Relaxed surfaces of Sr4IrZn3 (Pm)

Miller indices refer to the conventional cell with roughly a = 8.4 Å, b = 4.5 Å, c = 6.3 Å, beta = 90.3°. A slab's termination, or an adsorbate's site, needn't be the most stable one. Unless it was free, the lattice is the bulk crystal's, which may come from another functional.

A (101) slab (2 Ir, 8 Sr and 6 Zn atoms), relaxed in RPBE with the first 6 atoms held:
16
Lattice="4.5093 0 0 0 10.7233 0 0 0 24.9965" pbc="T T F"
Ir 0 5.751 10.437
Sr 2.255 8.073 10.952
Sr 2.255 3.983 12.069
Sr 0 0.366 12.927
Sr 0 6.734 14.018
Zn 2.255 9.156 14.441
Sr 0 7.326 7.856
Sr 0 3.024 8.858
Zn 2.255 5.41 9.223
Zn 0 10.348 9.591
Zn 2.255 0.808 10.231
Zn 0 3.279 14.848
Zn 2.255 4.514 15.448
Ir 0 9.414 15.606
Sr 2.255 0.962 16.361
Sr 2.255 7.841 17.247

A (101) slab (2 Ir, 8 Sr and 6 Zn atoms), relaxed in RPBE with the first 8 atoms held:
16
Lattice="4.5093 0 0 0 10.7233 0 0 0 24.9965" pbc="T T F"
Sr 0 7.326 6.606
Sr 0 3.024 7.608
Zn 2.255 5.41 7.973
Zn 0 10.348 8.341
Zn 2.255 0.808 8.981
Ir 0 5.751 9.187
Sr 2.255 8.073 9.702
Sr 2.255 3.983 10.819
Sr 0 0.42 11.654
Sr 0 6.727 12.78
Zn 2.255 9.175 13.092
Zn 0 3.303 13.599
Zn 2.255 4.524 14.207
Ir 0 9.432 14.286
Sr 2.255 0.974 15.064
Sr 2.255 7.888 15.943

A (101) slab with H2O added as an adsorbate (2 H, 4 Ir, 1 O, 16 Sr and 12 Zn atoms), relaxed in RPBE with the first 16 atoms held:
35
Lattice="9.0186 0 0 0 10.7233 0 0 0 24.9965" pbc="T T F"
Sr 2.255 7.841 6.499
Sr 6.764 7.841 6.499
Sr 2.255 0.962 7.385
Sr 6.764 0.962 7.385
Ir 0 9.414 8.141
Ir 4.509 9.414 8.141
Zn 2.255 4.514 8.299
Zn 6.764 4.514 8.299
Zn 0 3.279 8.899
Zn 4.509 3.279 8.899
Zn 2.255 9.156 9.305
Zn 6.764 9.156 9.305
Sr 0 6.734 9.729
Sr 4.509 6.734 9.729
Sr 0 0.366 10.819
Sr 4.509 0.366 10.819
Sr 2.254 3.938 11.62
Sr 6.764 3.945 11.622
Sr 2.254 8.036 12.741
Sr 6.764 8.045 12.784
Ir 0.003 5.672 13.358
Ir 4.506 5.672 13.357
Zn 6.764 0.711 13.493
Zn 2.255 0.681 13.568
Zn 4.518 10.31 14.106
Zn 9.009 10.311 14.106
Zn 2.255 5.36 14.516
Zn 6.764 5.372 14.529
Sr 0.001 2.927 14.852
Sr 4.508 2.927 14.851
Sr 0.029 7.325 15.899
Sr 4.48 7.325 15.898
H 2.25 9.557 16.125
O 2.251 8.916 16.898
H 2.256 9.505 17.681

A (101) slab with H2O added as an adsorbate (2 H, 4 Ir, 1 O, 16 Sr and 12 Zn atoms), relaxed in RPBE with the first 16 atoms held:
35
Lattice="9.0186 0 0 0 10.7233 0 0 0 24.9965" pbc="T T F"
Sr 0 7.326 6.606
Sr 4.509 7.326 6.606
Sr 0 3.024 7.608
Sr 4.509 3.024 7.608
Zn 2.255 5.41 7.973
Zn 6.764 5.41 7.973
Zn 0 10.348 8.341
Zn 4.509 10.348 8.341
Zn 2.255 0.808 8.981
Zn 6.764 0.808 8.981
Ir 0 5.751 9.187
Ir 4.509 5.751 9.187
Sr 2.255 8.073 9.702
Sr 6.764 8.073 9.702
Sr 2.255 3.983 10.819
Sr 6.764 3.983 10.819
Sr 0 0.445 11.637
Sr 4.509 0.437 11.628
Sr 0 6.709 12.71
Sr 4.509 6.707 12.791
Zn 2.265 9.166 13.076
Zn 6.753 9.166 13.076
Zn 4.509 3.345 13.569
Zn 0 3.353 13.65
Zn 2.255 4.486 14.166
Zn 6.763 4.486 14.166
Ir 0 9.435 14.22
Ir 4.509 9.434 14.26
Sr 2.26 0.988 15.037
Sr 6.758 0.988 15.037
Sr 2.181 7.83 15.923
Sr 6.837 7.83 15.923
H 0 5.473 16.19
O 0 6.142 16.931
H 0 5.593 17.739

A (101) slab with NH3 added as an adsorbate (3 H, 4 Ir, 1 N, 16 Sr and 12 Zn atoms), relaxed in RPBE with the first 16 atoms held:
36
Lattice="9.0186 0 0 0 10.7233 0 0 0 24.9965" pbc="T T F"
Sr 2.255 7.841 6.499
Sr 6.764 7.841 6.499
Sr 2.255 0.962 7.385
Sr 6.764 0.962 7.385
Ir 0 9.414 8.141
Ir 4.509 9.414 8.141
Zn 2.255 4.514 8.299
Zn 6.764 4.514 8.299
Zn 0 3.279 8.899
Zn 4.509 3.279 8.899
Zn 2.255 9.156 9.305
Zn 6.764 9.156 9.305
Sr 0 6.734 9.729
Sr 4.509 6.734 9.729
Sr 0 0.366 10.819
Sr 4.509 0.366 10.819
Sr 2.243 3.937 11.614
Sr 6.776 3.937 11.614
Sr 2.256 8.051 12.77
Sr 6.762 8.051 12.77
Ir 0 5.705 13.343
Ir 4.509 5.683 13.346
Zn 2.253 0.719 13.498
Zn 6.765 0.719 13.498
Zn 0 10.303 14.077
Zn 4.509 10.317 14.122
Zn 2.25 5.36 14.501
Zn 6.768 5.36 14.501
Sr 4.509 2.941 14.823
Sr 0 2.925 14.936
Sr 0 7.319 15.862
Sr 4.509 7.305 15.874
H 0.814 1.071 17.397
H 8.204 1.071 17.397
N 0 1.697 17.421
H 0 2.148 18.342

A (101) slab with NH3 added as an adsorbate (3 H, 4 Ir, 1 N, 16 Sr and 12 Zn atoms), relaxed in RPBE with the first 16 atoms held:
36
Lattice="9.0186 0 0 0 10.7233 0 0 0 24.9965" pbc="T T F"
Sr 0 7.326 6.606
Sr 4.509 7.326 6.606
Sr 0 3.024 7.608
Sr 4.509 3.024 7.608
Zn 2.255 5.41 7.973
Zn 6.764 5.41 7.973
Zn 0 10.348 8.341
Zn 4.509 10.348 8.341
Zn 2.255 0.808 8.981
Zn 6.764 0.808 8.981
Ir 0 5.751 9.187
Ir 4.509 5.751 9.187
Sr 2.255 8.073 9.702
Sr 6.764 8.073 9.702
Sr 2.255 3.983 10.819
Sr 6.764 3.983 10.819
Sr 0.006 0.439 11.627
Sr 4.503 0.439 11.625
Sr -0.001 6.719 12.772
Sr 4.511 6.719 12.77
Zn 2.255 9.187 13.082
Zn 6.764 9.168 13.065
Zn 0.002 3.348 13.567
Zn 4.505 3.348 13.564
Zn 2.254 4.524 14.135
Zn 6.764 4.5 14.176
Ir 4.516 9.43 14.256
Ir 9.012 9.431 14.255
Sr 6.758 0.998 14.999
Sr 2.252 1.023 15.086
Sr 2.254 7.865 15.911
Sr 6.766 7.882 15.922
H 1.54 3.157 17.308
N 2.01 2.275 17.549
H 2.895 2.544 17.99
H 1.444 1.834 18.282
